Relaxed point defects in BaO (P63/mmc)

Each is one defect in a periodic cell, named by the atoms that it adds and removes. Nearby atoms may have rearranged, and its site needn't be the most stable one. Unless it was free, the lattice is the bulk crystal's, which may come from another functional.

One interstitial I atom (Ba24IO24, charge -1), loosely relaxed in r2SCAN:
49
Lattice="7.5737 0 -6.6163 -3.7868 6.559 -6.6163 3.7868 6.559 6.6163" pbc="T T T"
O 3.871 6.599 -9.916
Ba 3.793 4.438 -8.271
Ba 2.011 7.646 -8.194
Ba 5.769 7.582 -8.172
O 1.937 3.37 -6.603
O 3.836 6.548 -6.602
O 0.189 6.551 -6.635
O 1.852 9.753 -6.551
O 5.641 3.402 -6.526
O 5.699 9.478 -6.458
Ba 3.842 2.259 -5.065
Ba -0.036 8.691 -5.013
Ba 5.677 11.931 -4.996
Ba 1.983 5.517 -4.92
Ba 5.651 5.542 -4.907
Ba 3.789 8.712 -4.895
Ba 7.617 8.735 -4.943
Ba -1.575 5.349 -4.652
Ba 7.55 2.58 -4.488
O 3.994 12.995 -3.379
O -1.812 3.3 -3.26
O 1.944 3.462 -3.322
O 3.794 6.595 -3.257
O 7.43 6.551 -3.287
O 1.997 9.766 -3.309
O 5.745 9.882 -3.256
O 5.491 3.283 -3.203
O 0.139 6.518 -3.181
O -1.786 9.756 -3.207
Ba 2.395 1.309 -2.117
Ba 9.164 7.786 -1.677
Ba 0.079 10.75 -1.688
Ba 3.83 4.492 -1.554
Ba 1.915 7.641 -1.588
Ba 5.588 7.727 -1.623
Ba 3.797 10.957 -1.599
Ba 7.591 4.439 -1.46
Ba 0.106 4.291 -1.426
O 9.619 5.563 -1.006
I 0.467 0.461 0.04
O 0.085 6.505 0.111
O 3.757 6.633 0.073
O 7.219 6.719 0.094
O 1.972 9.816 0.099
O 2.034 3.588 0.17
Ba 5.685 5.402 1.676
Ba 3.876 8.778 1.672
Ba 2.006 5.582 1.863
O 4.156 6.713 3.29

One interstitial I atom (Ba24IO24, charge +1), loosely relaxed in r2SCAN:
49
Lattice="7.5737 0 -6.6163 -3.7868 6.559 -6.6163 3.7868 6.559 6.6163" pbc="T T T"
O 3.79 6.551 -9.852
Ba 1.929 7.71 -8.293
Ba 3.69 4.364 -8.101
Ba 5.688 7.736 -8.139
O 0.172 6.64 -6.664
O 5.684 3.252 -6.612
O 1.898 3.351 -6.586
I -1.947 6.592 -6.604
O 3.84 6.571 -6.609
O 7.544 6.569 -6.57
O 1.909 9.847 -6.612
O 5.649 9.863 -6.586
Ba 3.905 2.233 -5.138
Ba 5.677 5.478 -4.897
Ba 1.907 5.619 -4.937
Ba 7.537 8.72 -4.942
Ba -0.012 8.84 -4.934
Ba 3.787 8.766 -4.943
Ba 5.657 11.989 -4.894
Ba 7.594 2.233 -4.842
Ba -1.808 5.169 -4.005
O 3.85 0.032 -3.358
O 5.671 3.261 -3.312
O 9.454 3.339 -3.278
O 1.818 3.731 -3.345
O 7.508 6.521 -3.284
O 3.852 6.625 -3.303
O 1.901 9.841 -3.29
O 5.666 9.886 -3.254
O 0.011 6.691 -3.234
O 9.474 9.448 -3.237
Ba 1.92 1.442 -2.603
Ba 9.454 7.543 -1.669
Ba 1.9 7.627 -1.671
Ba 5.685 7.681 -1.691
Ba 0.004 10.881 -1.654
Ba 3.758 10.937 -1.71
Ba 3.809 4.448 -1.645
Ba 7.571 4.401 -1.625
Ba 0.085 4.358 -1.383
O 1.94 3.485 0.034
O 3.841 6.588 0
O 7.526 6.587 0.024
O 1.854 9.697 0.026
O 11.113 6.54 0.082
Ba 3.716 8.799 1.435
Ba 5.691 5.413 1.555
Ba 1.908 5.545 1.715
O 3.83 6.51 3.289

One interstitial I atom (Ba24IO24, charge +3), loosely relaxed in r2SCAN:
49
Lattice="7.5737 0 -6.6163 -3.7868 6.559 -6.6163 3.7868 6.559 6.6163" pbc="T T T"
O 3.761 6.823 -10.115
Ba 3.741 4.443 -8.331
Ba 1.869 7.751 -8.348
Ba 5.632 7.823 -8.229
O 7.47 6.633 -6.675
O 3.779 6.67 -6.724
O 5.585 3.353 -6.593
O 1.896 3.493 -6.592
O 1.875 9.706 -6.594
O 5.688 10.021 -6.601
O 7.618 0.163 -6.484
O -0.686 6.418 -6.411
Ba 2.058 5.68 -5.083
Ba 3.801 2.306 -4.994
Ba 5.64 5.58 -4.975
I -2.308 6.593 -5.036
Ba 3.811 8.804 -4.984
Ba 7.592 8.799 -5.003
Ba -0.089 8.921 -4.952
Ba 7.465 2.638 -4.889
Ba 5.616 12.086 -4.924
Ba -0.639 4.174 -4.609
O -0.547 6.561 -3.521
O 1.703 3.497 -3.375
O 3.797 6.605 -3.395
O 7.51 6.603 -3.326
O 5.588 9.969 -3.303
O 3.721 0.08 -3.208
O 5.647 3.338 -3.24
O 1.871 9.742 -3.228
O 9.224 9.627 -3.099
Ba 1.809 1.246 -1.803
Ba 5.714 7.689 -1.828
Ba 3.72 4.349 -1.719
Ba 1.862 7.556 -1.699
Ba 7.524 4.482 -1.593
Ba 9.421 7.639 -1.626
Ba 0.047 10.95 -1.616
Ba 3.728 10.92 -1.643
Ba -0.071 4.439 -1.414
O 3.858 6.278 -0.147
O 1.818 3.42 0.021
O 7.441 6.673 0.076
O 2.211 9.324 0.084
Ba 4.301 8.118 1.29
Ba 5.774 5.265 1.688
Ba 1.888 5.583 1.706
O 3.855 6.473 3.342
O 1.928 3.523 3.368

One interstitial I atom (Ba24IO24, atomic moments summing to 0.8 μB), loosely relaxed in r2SCAN:
49
Lattice="7.5737 0 -6.6163 -3.7868 6.559 -6.6163 3.7868 6.559 6.6163" pbc="T T T"
O 0.154 6.518 -9.928
O 3.842 6.596 -9.935
Ba 3.793 4.449 -8.222
Ba 5.741 7.567 -8.174
Ba 2.001 7.683 -8.182
O 1.941 3.355 -6.595
O 5.652 3.381 -6.556
O 3.816 6.547 -6.599
O 0.128 6.598 -6.609
O 1.911 9.813 -6.559
O 5.683 9.512 -6.515
Ba 3.863 2.244 -5.046
Ba 0.004 8.714 -5.026
Ba 7.605 8.757 -4.99
Ba 1.977 5.507 -4.912
Ba 5.683 5.528 -4.89
Ba 3.81 8.708 -4.89
Ba 5.623 11.916 -4.786
Ba -1.594 5.388 -4.659
Ba 7.584 2.516 -4.566
O -1.786 3.339 -3.273
O 1.976 3.443 -3.327
O 7.5 6.545 -3.295
O 3.807 6.57 -3.267
O 2.04 9.801 -3.31
O 5.635 3.343 -3.187
O 0.13 6.573 -3.202
O -1.823 9.812 -3.218
O 5.759 9.846 -3.232
Ba 2.291 1.316 -2.018
Ba 9.149 7.856 -1.783
Ba 0.104 10.643 -1.768
Ba 3.858 4.47 -1.58
Ba 1.945 7.624 -1.607
Ba 5.595 7.708 -1.615
Ba 0.097 4.319 -1.464
Ba 3.789 10.969 -1.543
Ba 7.645 4.46 -1.434
O 9.772 5.651 -0.776
I 0.254 0.265 -0.036
O 2.004 3.441 0.104
O 0.086 6.524 0.083
O 3.757 6.597 0.061
O 7.256 6.706 0.079
O 1.964 9.811 0.071
Ba 5.68 5.448 1.69
Ba 3.873 8.773 1.667
Ba 1.983 5.542 1.776
O 4.023 6.693 3.309

One interstitial I atom (Ba24IO24, charge +2, atomic moments summing to 0.9 μB), loosely relaxed in r2SCAN:
49
Lattice="7.5737 0 -6.6163 -3.7868 6.559 -6.6163 3.7868 6.559 6.6163" pbc="T T T"
O 3.79 6.549 -9.865
Ba 1.933 7.717 -8.293
Ba 3.694 4.356 -8.087
Ba 5.681 7.732 -8.144
O 0.161 6.628 -6.663
O 1.883 3.342 -6.599
O 5.694 3.257 -6.601
I -1.918 6.584 -6.599
O 3.835 6.57 -6.613
O 7.557 6.571 -6.572
O 1.901 9.845 -6.607
O 5.667 9.875 -6.592
Ba 3.89 2.243 -5.136
Ba 3.794 8.766 -4.955
Ba 5.673 5.49 -4.895
Ba 1.915 5.613 -4.946
Ba 7.532 8.716 -4.936
Ba -0.006 8.836 -4.922
Ba 5.654 11.994 -4.896
Ba 7.597 2.23 -4.835
Ba -1.832 5.147 -4.034
O 1.809 3.712 -3.373
O 3.823 0.043 -3.34
O 5.662 3.266 -3.31
O 9.457 3.342 -3.288
O 7.534 6.522 -3.29
O 3.827 6.631 -3.296
O 1.901 9.831 -3.287
O 5.681 9.885 -3.266
O -0.009 6.664 -3.249
O 9.498 9.462 -3.21
Ba 1.9 1.464 -2.554
Ba 1.884 7.639 -1.668
Ba 5.691 7.669 -1.689
Ba 0.004 10.887 -1.667
Ba 3.761 10.936 -1.73
Ba 7.562 4.397 -1.62
Ba 3.823 4.451 -1.646
Ba 9.45 7.55 -1.649
Ba 0.068 4.366 -1.381
O 1.938 3.403 -0.009
O 3.819 6.59 -0.005
O 7.535 6.588 0.028
O 11.166 6.54 0.082
O 1.857 9.776 0.056
Ba 3.727 8.791 1.433
Ba 5.688 5.428 1.566
Ba 1.916 5.53 1.71
O 3.83 6.527 3.296
